Relaxed structures: amorphous Si94Na6 oxide

A learned potential made each cell by melting and quenching, and DFT then relaxed it at 0 K.

A cell of the glass, with its volume free (Na2O65Si32), relaxed in r2SCAN+rVV10:
99
Lattice="11.4672 0 0 0 11.4672 0 0 0 11.4672" pbc="T T T"
Si 8.407 5.329 0.069
O 0.054 9.107 0.056
O 7.013 6.109 0.216
O 5.14 8.143 0.241
O 4.747 11.055 0.197
Si 3.145 10.94 0.289
Si 6.069 0.42 0.51
Si 6.694 7.671 0.47
O 9.679 6.149 0.751
O 8.673 4.019 1.059
O 1.694 7.235 1.088
Si 2.844 6.056 1.182
O 10.352 11.058 1.291
O 11.344 4.212 1.847
Si 9.888 4.881 1.793
Si 4.887 8.027 1.878
O 2.788 11.286 1.88
O 2.404 4.76 2.044
O 6.243 0.507 2.102
O 4.06 6.66 2.084
O 6.531 7.904 2.122
O 4.178 9.24 2.627
Si 10.256 11.409 2.85
Si 1.101 4.453 2.904
O 8.697 0.207 3.124
Si 3.201 10.398 3.196
O 11.077 1.263 3.264
O 9.477 5.267 3.284
Si 7.215 0.714 3.351
O 7.208 2.278 3.744
O 0.774 5.747 3.835
O 10.759 10.193 3.79
O 1.266 3.163 3.855
O 1.885 9.752 3.87
O 4.055 11.143 4.401
Si 0.092 2.228 4.481
O 5.409 4.145 4.46
O 6.683 11.336 4.626
Si 0.493 9.599 4.69
Si 6.773 3.35 4.839
Si 9.512 4.634 4.767
O 10.3 3.215 4.862
O 0.149 8.043 4.987
O 7.954 4.419 5.1
O 5.401 9.031 5.13
Si 0.231 6.45 5.178
O 4.593 6.606 5.246
Si 5.363 10.644 5.246
Si 4.675 5.031 5.608
O 10.282 5.776 5.636
O 0.678 1.379 5.708
O 3.191 4.463 5.887
Si 4.816 7.922 6.138
O 0.627 10.275 6.161
O 6.533 2.608 6.306
O 1.273 6.236 6.404
Na 8.098 0.6 6.677
O 5.575 10.977 6.828
Si 0.199 0.283 6.86
O 5.635 4.954 6.926
Si 2.128 4.972 7.006
O 3.476 8.423 7.005
O 10.148 0.4 7.179
O 1.122 3.798 7.466
Si 6.531 3.76 7.511
O 5.693 7.797 7.529
Na 1.233 8.451 7.627
O 8.119 4.028 7.726
O 1.241 0.33 8.166
O 2.956 5.552 8.245
Si 5.839 10.749 8.419
Si 4.386 8.287 8.45
O 7.287 10.097 8.842
O 5.879 3.302 8.924
O 10.47 3.488 8.944
O 5.933 0.77 9.007
Si 0.607 3.755 9.034
O 4.673 9.799 9.002
Si 8.9 3.642 9.097
O 3.797 7.341 9.53
O 8.14 2.283 9.649
Si 1.29 0.851 9.713
Si 2.484 6.167 9.727
Si 6.515 2.071 9.771
O 1.223 2.452 9.759
O 1.073 5.1 9.761
O 1.446 7.528 9.933
O 8.587 4.925 10.016
Si 7.933 9.971 10.344
O 9.507 10.191 10.309
O 0.095 0.178 10.551
O 2.609 0.453 10.587
O 7.688 8.516 11.009
O 3.153 5.61 11.14
O 6.06 1.916 11.314
Si 10.741 10.501 11.299
O 7.311 11.093 11.327
Si 1.444 8.317 11.358
O 2.612 9.449 11.454
